Relaxed structures: P63/mmc Zr(0001) on I4/mcm Ta2B(001)

15 cells of Zr(0001) on 4 of Ta2B(001), with [25-70] along [010]; the film is strained by +0.8% and −3.0% in the plane and +0.6% along its normal. The learned potential PET-MAD placed the film on the substrate, for up to three pairs of terminations. DFT then relaxed up to 6 Å on each side of the interface, with the rest of the substrate held and the rest of the film rigid, and the same atoms of each slab alone.

The interface (B40Ta80Zr75), relaxed in r2SCAN+rVV10:
195
Lattice="11.5364 0 0 0 11.5364 0 0 0 35.84" pbc="T T F"
Ta 3.847 0.958 6.632
Ta 9.615 0.958 6.632
Ta 0.962 1.921 6.631
Ta 6.73 1.921 6.631
Ta 4.809 3.846 6.634
Ta 10.577 3.846 6.634
Ta 1.923 4.812 6.631
Ta 7.691 4.812 6.631
Ta 3.847 6.726 6.632
Ta 9.615 6.726 6.632
Ta 0.962 7.689 6.631
Ta 6.73 7.689 6.631
Ta 4.809 9.614 6.634
Ta 10.577 9.614 6.634
Ta 1.923 10.58 6.631
Ta 7.691 10.58 6.631
B 2.885 2.882 7.769
B 8.653 2.882 7.769
B 0.003 5.767 7.772
B 5.772 5.767 7.772
B 2.885 8.65 7.769
B 8.653 8.65 7.769
B 0.003 11.535 7.772
B 5.772 11.535 7.772
Ta 1.903 0.982 9.006
Ta 7.671 0.982 9.006
Ta 4.787 1.903 9.006
Ta 10.555 1.903 9.006
Ta 0.983 3.865 9.006
Ta 6.751 3.865 9.006
Ta 3.867 4.787 9.007
Ta 9.635 4.787 9.007
Ta 1.903 6.75 9.006
Ta 7.671 6.75 9.006
Ta 4.787 7.672 9.006
Ta 10.555 7.672 9.006
Ta 0.983 9.633 9.006
Ta 6.751 9.633 9.006
Ta 3.867 10.556 9.007
Ta 9.635 10.556 9.007
B 2.885 2.883 10.241
B 8.653 2.883 10.241
B 0.001 5.767 10.24
B 5.769 5.767 10.24
B 2.885 8.651 10.241
B 8.653 8.651 10.241
B 0.001 11.535 10.24
B 5.769 11.535 10.24
Ta 3.846 0.962 11.444
Ta 9.615 0.962 11.444
Ta 0.962 1.922 11.444
Ta 6.731 1.922 11.444
Ta 4.806 3.846 11.444
Ta 10.574 3.846 11.444
Ta 1.922 4.806 11.444
Ta 7.69 4.806 11.444
Ta 3.846 6.731 11.444
Ta 9.615 6.731 11.444
Ta 0.962 7.69 11.444
Ta 6.731 7.69 11.444
Ta 4.806 9.615 11.444
Ta 10.574 9.615 11.444
Ta 1.922 10.574 11.444
Ta 7.69 10.574 11.444
B -0.001 0.009 12.62
B 5.767 0 12.616
B 8.651 2.879 12.627
B 0.001 5.767 12.61
B 5.769 5.763 12.635
B 2.879 2.885 12.68
B 2.888 8.657 12.69
B 8.653 8.654 12.713
Ta 1.905 0.961 13.88
Ta 7.678 0.955 13.868
Ta 4.803 1.906 13.87
Ta 10.568 1.922 13.878
Ta 6.731 3.839 13.872
Ta 0.95 3.859 13.873
Ta 3.852 4.808 13.874
Ta 9.635 4.787 13.871
Ta 1.918 6.728 13.863
Ta 7.687 6.712 13.871
Ta 4.821 7.681 13.871
Ta 10.595 7.679 13.868
Ta 0.96 9.637 13.87
Ta 6.718 9.624 13.873
Ta 3.858 10.585 13.876
Ta 9.631 10.589 13.874
B 2.899 8.661 15.038
B 8.653 8.652 15.006
B 2.874 2.883 15.092
B 0.004 0.008 15.217
B 8.632 2.86 15.21
B 0.023 5.795 15.215
B 5.768 5.769 15.165
B 5.757 11.515 15.194
Ta 7.684 4.816 16.248
Ta 9.601 6.757 16.243
Ta 9.601 0.938 16.29
Ta 3.806 0.967 16.292
Ta 6.681 1.901 16.27
Ta 0.911 1.989 16.274
Ta 4.797 3.833 16.288
Ta 1.951 4.813 16.281
Ta 3.845 6.734 16.295
Ta 1.001 7.748 16.268
Ta 6.754 7.693 16.304
Ta 4.812 9.582 16.29
Ta 10.571 9.597 16.288
Ta 7.713 10.546 16.296
Ta 1.941 10.589 16.293
Ta 10.496 3.931 16.394
B 8.584 2.822 17.163
B 0.07 5.845 17.163
B 0.001 0.016 17.297
B 5.788 5.754 17.337
B 5.751 11.505 17.303
B 2.849 2.895 17.388
B 2.914 8.668 17.416
B 8.681 8.619 17.452
Zr 7.617 0.905 18.833
Zr 1.771 1.108 18.818
Zr 4.782 1.859 18.836
Zr 10.339 2.126 18.819
Zr 6.922 3.808 18.811
Zr 0.764 4.076 18.819
Zr 3.882 4.711 18.838
Zr 7.803 6.606 18.803
Zr 1.978 6.795 18.841
Zr 10.618 7.495 18.814
Zr 4.856 7.619 18.847
Zr 1.022 9.641 18.834
Zr 9.715 10.546 18.847
Zr 3.878 10.553 18.848
Zr 6.797 9.576 18.852
Zr 9.844 4.58 21.417
Zr 2.997 9.043 21.637
Zr 5.392 11.43 21.611
Zr 2.365 0.526 21.667
Zr 10.792 1.393 21.669
Zr 7.679 2.254 21.657
Zr 4.607 2.957 21.693
Zr 1.497 3.642 21.677
Zr 6.778 5.313 21.653
Zr 3.718 6.026 21.667
Zr 0.637 6.748 21.661
Zr 9.111 7.642 21.659
Zr 6.038 8.385 21.715
Zr 11.459 9.823 21.686
Zr 8.403 10.718 21.679
Zr 7.038 0.468 24.186
Zr 3.962 1.237 24.186
Zr 0.885 2.006 24.186
Zr 9.345 2.776 24.186
Zr 6.269 3.545 24.186
Zr 3.193 4.314 24.186
Zr 0.116 5.083 24.186
Zr 8.576 5.852 24.186
Zr 5.5 6.621 24.186
Zr 2.424 7.39 24.186
Zr 10.884 8.159 24.186
Zr 7.807 8.928 24.186
Zr 4.731 9.697 24.186
Zr 1.654 10.466 24.186
Zr 10.114 11.236 24.186
Zr 2.209 0.68 26.812
Zr 10.669 1.449 26.812
Zr 7.592 2.219 26.812
Zr 4.516 2.988 26.812
Zr 1.44 3.757 26.812
Zr 9.899 4.526 26.812
Zr 6.823 5.295 26.812
Zr 3.747 6.064 26.812
Zr 0.67 6.833 26.812
Zr 9.13 7.602 26.812
Zr 6.054 8.371 26.812
Zr 2.978 9.14 26.812
Zr 11.438 9.909 26.812
Zr 8.361 10.678 26.812
Zr 5.285 11.448 26.812
Zr 6.992 0.502 29.245
Zr 3.915 1.271 29.245
Zr 0.839 2.04 29.245
Zr 9.299 2.809 29.245
Zr 6.223 3.578 29.245
Zr 3.146 4.347 29.245
Zr 0.07 5.116 29.245
Zr 8.53 5.885 29.245
Zr 5.454 6.655 29.245
Zr 2.377 7.424 29.245
Zr 10.837 8.193 29.245
Zr 7.761 8.962 29.245
Zr 4.684 9.731 29.245
Zr 1.608 10.5 29.245
Zr 10.068 11.269 29.245

The strained slab of P63/mmc Zr(0001) alone (Zr75), relaxed in r2SCAN+rVV10:
75
Lattice="11.5364 0 0 0 11.5364 0 0 0 24" pbc="T T F"
Zr 7.11 0.36 6.94
Zr 4.034 1.129 6.94
Zr 0.958 1.898 6.94
Zr 9.418 2.667 6.94
Zr 6.341 3.436 6.94
Zr 3.265 4.205 6.94
Zr 0.188 4.974 6.94
Zr 8.649 5.743 6.94
Zr 5.572 6.512 6.94
Zr 2.496 7.282 6.94
Zr 10.956 8.051 6.94
Zr 7.879 8.82 6.94
Zr 4.803 9.589 6.94
Zr 1.727 10.358 6.94
Zr 10.187 11.127 6.94
Zr 2.266 0.587 9.36
Zr 10.726 1.356 9.36
Zr 7.65 2.125 9.36
Zr 4.573 2.894 9.36
Zr 1.497 3.663 9.36
Zr 9.957 4.433 9.36
Zr 6.881 5.202 9.36
Zr 3.804 5.971 9.36
Zr 0.728 6.74 9.36
Zr 9.188 7.509 9.36
Zr 6.112 8.278 9.36
Zr 3.035 9.047 9.36
Zr 11.495 9.816 9.36
Zr 8.419 10.585 9.36
Zr 5.343 11.354 9.36
Zr 7.094 0.377 11.997
Zr 4.017 1.146 11.997
Zr 0.941 1.915 11.997
Zr 9.401 2.685 11.997
Zr 6.324 3.454 11.997
Zr 3.248 4.223 11.997
Zr 0.172 4.992 11.997
Zr 8.632 5.761 11.997
Zr 5.555 6.53 11.997
Zr 2.479 7.299 11.997
Zr 10.939 8.068 11.997
Zr 7.863 8.837 11.997
Zr 4.786 9.607 11.997
Zr 1.71 10.376 11.997
Zr 10.17 11.145 11.997
Zr 2.264 0.589 14.623
Zr 10.724 1.359 14.623
Zr 7.648 2.128 14.623
Zr 4.571 2.897 14.623
Zr 1.495 3.666 14.623
Zr 9.955 4.435 14.623
Zr 6.879 5.204 14.623
Zr 3.802 5.973 14.623
Zr 0.726 6.742 14.623
Zr 9.186 7.511 14.623
Zr 6.11 8.28 14.623
Zr 3.033 9.049 14.623
Zr 11.493 9.819 14.623
Zr 8.417 10.588 14.623
Zr 5.34 11.357 14.623
Zr 7.047 0.411 17.057
Zr 3.971 1.18 17.057
Zr 0.895 1.949 17.057
Zr 9.355 2.718 17.057
Zr 6.278 3.487 17.057
Zr 3.202 4.256 17.057
Zr 0.126 5.026 17.057
Zr 8.585 5.795 17.057
Zr 5.509 6.564 17.057
Zr 2.433 7.333 17.057
Zr 10.893 8.102 17.057
Zr 7.816 8.871 17.057
Zr 4.74 9.64 17.057
Zr 1.664 10.409 17.057
Zr 10.124 11.178 17.057

The interface (B40Ta80Zr75), relaxed in r2SCAN+rVV10:
195
Lattice="11.5364 0 0 0 11.5364 0 0 0 38.4" pbc="T T F"
B 2.886 2.882 7.597
B 8.654 2.882 7.597
B 2.886 8.65 7.597
B 8.654 8.65 7.597
Ta 1.904 0.962 8.232
Ta 7.672 0.962 8.232
Ta 4.807 1.903 8.23
Ta 10.575 1.903 8.23
Ta 0.965 3.869 8.232
Ta 6.733 3.869 8.232
Ta 3.872 4.804 8.229
Ta 9.64 4.804 8.229
Ta 1.904 6.731 8.232
Ta 7.672 6.731 8.232
Ta 4.807 7.671 8.23
Ta 10.575 7.671 8.23
Ta 0.965 9.637 8.232
Ta 6.733 9.637 8.232
Ta 3.872 10.572 8.229
Ta 9.64 10.572 8.229
B 2.888 2.885 9.379
B 8.657 2.885 9.379
B 2.888 8.653 9.379
B 8.657 8.653 9.379
B 0.002 -0.001 9.487
B 5.771 -0.001 9.487
B 0.002 5.767 9.487
B 5.771 5.767 9.487
Ta 3.853 0.982 10.646
Ta 9.621 0.982 10.646
Ta 0.986 1.918 10.647
Ta 6.754 1.918 10.647
Ta 4.785 3.852 10.648
Ta 10.553 3.852 10.648
Ta 1.918 4.785 10.647
Ta 7.686 4.785 10.647
Ta 3.853 6.75 10.646
Ta 9.621 6.75 10.646
Ta 0.986 7.686 10.647
Ta 6.754 7.686 10.647
Ta 4.785 9.62 10.648
Ta 10.553 9.62 10.648
Ta 1.918 10.553 10.647
Ta 7.686 10.553 10.647
B 0.002 -0.001 11.834
B 5.77 -0.001 11.834
B 0.002 5.767 11.834
B 5.77 5.767 11.834
B 2.885 2.883 11.943
B 8.653 2.883 11.943
B 2.885 8.651 11.943
B 8.653 8.651 11.943
Ta 1.922 0.962 13.088
Ta 7.69 0.962 13.088
Ta 4.806 1.922 13.088
Ta 10.574 1.922 13.088
Ta 0.962 3.846 13.088
Ta 6.731 3.846 13.088
Ta 3.846 4.806 13.088
Ta 9.615 4.806 13.088
Ta 1.922 6.731 13.088
Ta 7.69 6.731 13.088
Ta 4.806 7.69 13.088
Ta 10.574 7.69 13.088
Ta 0.962 9.615 13.088
Ta 6.731 9.615 13.088
Ta 3.846 10.574 13.088
Ta 9.615 10.574 13.088
B 2.887 2.888 14.186
B 8.646 2.896 14.2
B 2.884 8.642 14.19
B 8.652 8.654 14.186
B 0 5.77 14.446
B 5.756 0.007 14.476
B 5.764 5.774 14.451
B 0.014 11.529 14.471
Ta 3.8 1.004 15.523
Ta 9.59 0.998 15.481
Ta 1.014 1.953 15.502
Ta 6.756 1.967 15.507
Ta 4.764 3.828 15.526
Ta 10.552 3.825 15.497
Ta 1.95 4.763 15.522
Ta 7.718 4.801 15.503
Ta 3.814 6.757 15.521
Ta 9.589 6.779 15.517
Ta 0.995 7.704 15.525
Ta 6.763 7.729 15.511
Ta 4.76 9.58 15.507
Ta 10.537 9.577 15.502
Ta 1.964 10.513 15.511
Ta 7.715 10.559 15.509
B 5.747 0.028 16.535
B 0.017 11.517 16.517
B 5.775 5.79 16.591
B 11.524 5.751 16.601
B 8.648 2.912 16.793
B 2.89 8.588 16.916
B 8.633 8.705 16.887
B 2.88 2.884 16.953
Ta 1.838 0.937 17.923
Ta 7.645 0.978 17.934
Ta 10.537 1.813 17.883
Ta 9.635 4.842 17.915
Ta 4.878 7.693 17.925
Ta 6.721 9.819 17.938
Ta 9.757 10.595 17.924
Ta 4.803 1.839 17.992
Ta 0.89 3.817 17.955
Ta 6.697 3.923 17.962
Ta 3.924 4.82 17.981
Ta 1.854 6.624 17.96
Ta 7.618 6.802 17.978
Ta 10.576 7.683 17.973
Ta 1.011 9.623 17.971
Ta 3.87 10.553 17.964
B 8.672 2.906 18.555
B 8.564 8.787 18.695
B 2.924 2.921 18.804
B 2.856 8.489 18.764
Zr 3.963 6.683 20.499
Zr 0.964 7.662 20.55
Zr 6.324 8.72 20.534
Zr 8.494 11.04 20.451
Zr 5.629 0.335 20.584
Zr 2.548 1.282 20.639
Zr 10.973 2.214 20.632
Zr 4.792 3.407 20.591
Zr 1.918 4.473 20.584
Zr 10.399 5.225 20.646
Zr 7.072 5.661 20.578
Zr 0.031 10.647 20.579
Zr 7.826 2.657 20.66
Zr 9.414 8.071 20.736
Zr 3.224 9.818 20.707
Zr 8.501 4.522 23.127
Zr 5.356 5.277 23.118
Zr 2.31 6.151 23.131
Zr 6.908 10.618 23.141
Zr 0.761 0.696 23.161
Zr 9.223 1.403 23.15
Zr 6.152 2.197 23.2
Zr 3.068 3.02 23.209
Zr 0.014 3.78 23.176
Zr 10.812 6.806 23.219
Zr 7.626 7.555 23.172
Zr 4.596 8.375 23.17
Zr 1.488 9.203 23.162
Zr 10.005 9.931 23.198
Zr 3.874 11.521 23.201
Zr 5.569 0.481 25.75
Zr 2.492 1.25 25.75
Zr 10.952 2.02 25.75
Zr 7.876 2.789 25.75
Zr 4.8 3.558 25.75
Zr 1.723 4.327 25.75
Zr 10.183 5.096 25.75
Zr 7.107 5.865 25.75
Zr 4.031 6.634 25.75
Zr 0.954 7.403 25.75
Zr 9.414 8.172 25.75
Zr 6.338 8.941 25.75
Zr 3.261 9.71 25.75
Zr 0.185 10.48 25.75
Zr 8.645 11.249 25.75
Zr 0.739 0.693 28.376
Zr 9.199 1.462 28.376
Zr 6.123 2.232 28.376
Zr 3.046 3.001 28.376
Zr 11.507 3.77 28.376
Zr 8.43 4.539 28.376
Zr 5.354 5.308 28.376
Zr 2.277 6.077 28.376
Zr 10.738 6.846 28.376
Zr 7.661 7.615 28.376
Zr 4.585 8.384 28.376
Zr 1.508 9.153 28.376
Zr 9.968 9.922 28.376
Zr 6.892 10.692 28.376
Zr 3.816 11.461 28.376
Zr 5.522 0.515 30.81
Zr 2.446 1.284 30.81
Zr 10.906 2.053 30.81
Zr 7.83 2.822 30.81
Zr 4.753 3.591 30.81
Zr 1.677 4.36 30.81
Zr 10.137 5.13 30.81
Zr 7.061 5.899 30.81
Zr 3.984 6.668 30.81
Zr 0.908 7.437 30.81
Zr 9.368 8.206 30.81
Zr 6.292 8.975 30.81
Zr 3.215 9.744 30.81
Zr 0.139 10.513 30.81
Zr 8.599 11.282 30.81

The interface (B40Ta80Zr75), relaxed in r2SCAN+rVV10:
195
Lattice="11.5364 0 0 0 11.5364 0 0 0 38.4" pbc="T T F"
B 0.002 0.001 7.669
B 5.771 0.001 7.669
B 2.888 2.881 7.666
B 8.656 2.881 7.666
B 0.002 5.77 7.669
B 5.771 5.77 7.669
B 2.888 8.65 7.666
B 8.656 8.65 7.666
Ta 1.908 0.979 8.304
Ta 7.676 0.979 8.304
Ta 4.792 1.908 8.303
Ta 10.56 1.908 8.303
Ta 0.984 3.866 8.3
Ta 6.752 3.866 8.3
Ta 3.866 4.789 8.3
Ta 9.635 4.789 8.3
Ta 1.908 6.747 8.304
Ta 7.676 6.747 8.304
Ta 4.792 7.676 8.303
Ta 10.56 7.676 8.303
Ta 0.984 9.634 8.3
Ta 6.752 9.634 8.3
Ta 3.866 10.557 8.3
Ta 9.635 10.557 8.3
B 2.887 2.885 9.497
B 8.655 2.885 9.497
B 0.002 5.767 9.498
B 5.77 5.767 9.498
B 2.887 8.653 9.497
B 8.655 8.653 9.497
B 0.002 11.535 9.498
B 5.77 11.535 9.498
Ta 3.855 0.969 10.743
Ta 9.624 0.969 10.743
Ta 0.97 1.915 10.743
Ta 6.738 1.915 10.743
Ta 4.799 3.854 10.743
Ta 10.567 3.854 10.743
Ta 1.915 4.799 10.742
Ta 7.684 4.799 10.742
Ta 3.855 6.737 10.743
Ta 9.624 6.737 10.743
Ta 0.97 7.684 10.743
Ta 6.738 7.684 10.743
Ta 4.799 9.623 10.743
Ta 10.567 9.623 10.743
Ta 1.915 10.568 10.742
Ta 7.684 10.568 10.742
B 0.002 -0.001 11.994
B 5.77 -0.001 11.994
B 2.885 2.883 11.993
B 8.653 2.883 11.993
B 0.002 5.767 11.994
B 5.77 5.767 11.994
B 2.885 8.651 11.993
B 8.653 8.651 11.993
Ta 1.923 0.943 13.158
Ta 7.687 0.946 13.165
Ta 4.819 1.925 13.163
Ta 10.59 1.926 13.157
Ta 0.946 3.843 13.166
Ta 6.711 3.85 13.163
Ta 3.841 4.822 13.156
Ta 9.614 4.82 13.163
Ta 1.925 6.715 13.169
Ta 7.699 6.715 13.154
Ta 4.824 7.689 13.166
Ta 10.597 7.692 13.16
Ta 0.952 9.609 13.161
Ta 6.717 9.612 13.161
Ta 3.851 10.589 13.168
Ta 9.615 10.593 13.157
B 2.875 2.887 14.329
B 8.646 2.888 14.297
B 2.894 8.649 14.307
B 8.666 8.651 14.323
B 0.002 5.763 14.442
B 5.77 0.006 14.499
B 5.769 5.772 14.455
B 0.001 11.531 14.466
Ta 3.825 0.985 15.578
Ta 9.589 0.984 15.588
Ta 0.963 1.93 15.571
Ta 6.748 1.958 15.597
Ta 4.781 3.843 15.562
Ta 10.544 3.825 15.588
Ta 1.921 4.798 15.578
Ta 7.71 4.787 15.593
Ta 9.619 6.732 15.565
Ta 3.831 6.752 15.595
Ta 0.995 7.694 15.601
Ta 6.759 7.705 15.557
Ta 4.795 9.588 15.592
Ta 10.58 9.591 15.568
Ta 1.952 10.549 15.58
Ta 7.721 10.553 15.576
B 5.776 0.017 16.642
B 5.766 5.792 16.706
B 0.003 11.51 16.711
B 2.838 2.884 16.844
B 0.006 5.748 16.756
B 8.704 8.635 16.845
B 8.591 2.893 17.032
B 2.942 8.66 16.988
Ta 7.515 0.911 18.043
Ta 1.823 0.976 17.974
Ta 10.494 1.802 17.99
Ta 4.728 1.943 18.011
Ta 0.892 3.837 17.999
Ta 6.644 3.981 18.029
Ta 3.905 4.764 18.01
Ta 9.601 4.861 17.998
Ta 1.944 6.65 18.045
Ta 7.625 6.799 17.994
Ta 10.677 7.626 17.99
Ta 4.885 7.657 18.013
Ta 1.031 9.652 18.01
Ta 6.831 9.675 17.99
Ta 9.708 10.504 17.972
Ta 4.032 10.698 18.019
Zr 8.272 2.684 20.406
Zr 3.226 9.289 20.438
Zr 2.826 0.871 20.625
Zr 11.404 1.939 20.639
Zr 2.132 4.103 20.62
Zr 7.35 5.617 20.637
Zr 4.226 6.321 20.605
Zr 9.392 8.057 20.592
Zr 6.322 8.655 20.634
Zr 0.15 10.321 20.65
Zr 8.723 11.183 20.568
Zr 5.758 0.183 20.655
Zr 5.218 3.239 20.676
Zr 10.585 4.963 20.654
Zr 0.984 7.306 20.712
Zr 9.481 1.275 23.11
Zr 6.473 1.977 23.139
Zr 3.337 2.732 23.146
Zr 8.673 4.285 23.126
Zr 4.07 11.172 23.148
Zr 0.989 0.466 23.18
Zr 0.243 3.584 23.19
Zr 5.585 5.07 23.201
Zr 2.506 5.846 23.172
Zr 10.902 6.642 23.187
Zr 7.841 7.375 23.189
Zr 4.745 8.162 23.151
Zr 1.738 8.973 23.17
Zr 10.189 9.681 23.179
Zr 7.143 10.438 23.192
Zr 5.786 0.274 25.746
Zr 2.71 1.043 25.746
Zr 11.17 1.812 25.746
Zr 8.094 2.581 25.746
Zr 5.017 3.35 25.746
Zr 1.941 4.119 25.746
Zr 10.401 4.888 25.746
Zr 7.325 5.658 25.746
Zr 4.248 6.427 25.746
Zr 1.172 7.196 25.746
Zr 9.632 7.965 25.746
Zr 6.556 8.734 25.746
Zr 3.479 9.503 25.746
Zr 0.403 10.272 25.746
Zr 8.863 11.041 25.746
Zr 0.957 0.486 28.372
Zr 9.417 1.255 28.372
Zr 6.341 2.024 28.372
Zr 3.264 2.793 28.372
Zr 0.188 3.562 28.372
Zr 8.648 4.331 28.372
Zr 5.572 5.101 28.372
Zr 2.495 5.87 28.372
Zr 10.955 6.639 28.372
Zr 7.879 7.408 28.372
Zr 4.802 8.177 28.372
Zr 1.726 8.946 28.372
Zr 10.186 9.715 28.372
Zr 7.11 10.484 28.372
Zr 4.033 11.253 28.372
Zr 5.74 0.307 30.805
Zr 2.664 1.077 30.805
Zr 11.124 1.846 30.805
Zr 8.047 2.615 30.805
Zr 4.971 3.384 30.805
Zr 1.895 4.153 30.805
Zr 10.355 4.922 30.805
Zr 7.278 5.691 30.805
Zr 4.202 6.46 30.805
Zr 1.126 7.229 30.805
Zr 9.586 7.998 30.805
Zr 6.509 8.768 30.805
Zr 3.433 9.537 30.805
Zr 0.356 10.306 30.805
Zr 8.816 11.075 30.805
